Relaxed structures: Im-3m W(110) on Im-3m Mo(110)

3 cells of W(110) on 3 of Mo(110), with [1-1-1] along [1-1-1]; the film is strained by −0.3% and −0.3% in the plane and +0.4% along its normal. The learned potential PET-MAD placed the film on the substrate, for up to three pairs of terminations. DFT then relaxed up to 6 Å on each side of the interface, with the rest of the substrate held and the rest of the film rigid, and the same atoms of each slab alone.

The interface (Mo18W18), relaxed in r2SCAN+rVV10:
36
Lattice="2.727 0 0 0 7.713 0 0 0 38.4" pbc="T T F"
Mo 0.908 1.288 7
Mo 2.726 3.859 7
Mo 1.817 6.43 7
Mo 0 0 9.12
Mo 1.818 2.571 9.12
Mo 0.909 5.142 9.12
Mo 0.909 1.286 11.346
Mo 0 3.857 11.346
Mo 1.818 6.428 11.346
Mo 0 0 13.573
Mo 1.815 2.57 13.564
Mo 0.912 5.143 13.563
Mo 0.906 1.282 15.782
Mo 0.001 3.856 15.775
Mo 1.821 6.431 15.782
Mo 1.8 2.583 17.969
Mo 0.936 5.128 17.967
Mo 2.719 7.712 18.047
W 2.693 3.855 20.285
W 1.764 1.275 20.353
W 0.878 6.435 20.35
W 0.87 2.574 22.558
W 1.779 5.136 22.557
W 2.687 7.711 22.568
W 1.777 1.283 24.801
W 2.688 3.855 24.797
W 0.872 6.425 24.8
W 0.87 2.568 27.039
W 1.779 5.139 27.039
W 2.688 7.711 27.039
W 1.781 1.282 29.272
W 2.69 3.853 29.272
W 0.872 6.424 29.272
W 0.872 2.564 31.431
W 1.781 5.135 31.431
W 2.69 7.706 31.431

The strained slab of Im-3m W(110) alone (W18), relaxed in r2SCAN+rVV10:
18
Lattice="2.727 0 0 0 7.713 0 0 0 25.6" pbc="T T F"
W 1.777 1.282 7.278
W 2.686 3.853 7.278
W 0.868 6.424 7.278
W 0.867 2.568 9.437
W 1.776 5.139 9.437
W 2.685 7.71 9.437
W 1.776 1.283 11.694
W 2.685 3.854 11.694
W 0.867 6.425 11.694
W 0.867 2.568 13.924
W 1.776 5.139 13.924
W 2.685 7.711 13.924
W 1.778 1.282 16.156
W 2.687 3.853 16.156
W 0.869 6.424 16.156
W 0.869 2.564 18.316
W 1.778 5.135 18.316
W 2.687 7.706 18.316
